Relaxed crystal structures

Hf2Rh6H (Fm-3m), relaxed in r2SCAN:
{"group": "Fm-3m", "cell": {"a": 7.87}, "sites": [["Hf", "8c", 0.25, 0.25, 0.25], ["Rh", "24e", 0.2521, 0, 0], ["H", "4a", 0, 0, 0]]}

Zr2Rh6H (Fm-3m), relaxed in r2SCAN:
{"group": "Fm-3m", "cell": {"a": 7.898}, "sites": [["Zr", "8c", 0.25, 0.25, 0.25], ["Rh", "24e", 0.2521, 0, 0], ["H", "4a", 0, 0, 0]]}

LaRh3 (Pm-3m), relaxed in r2SCAN:
{"group": "Pm-3m", "cell": {"a": 4.11}, "sites": [["La", "1a", 0, 0, 0], ["Rh", "3c", 0, 0.5, 0.5]]}

Th2Rh6H (Fm-3m), relaxed in r2SCAN:
{"group": "Fm-3m", "cell": {"a": 8.243}, "sites": [["Th", "8c", 0.25, 0.25, 0.25], ["Rh", "24e", 0.2509, 0, 0], ["H", "4a", 0, 0, 0]]}
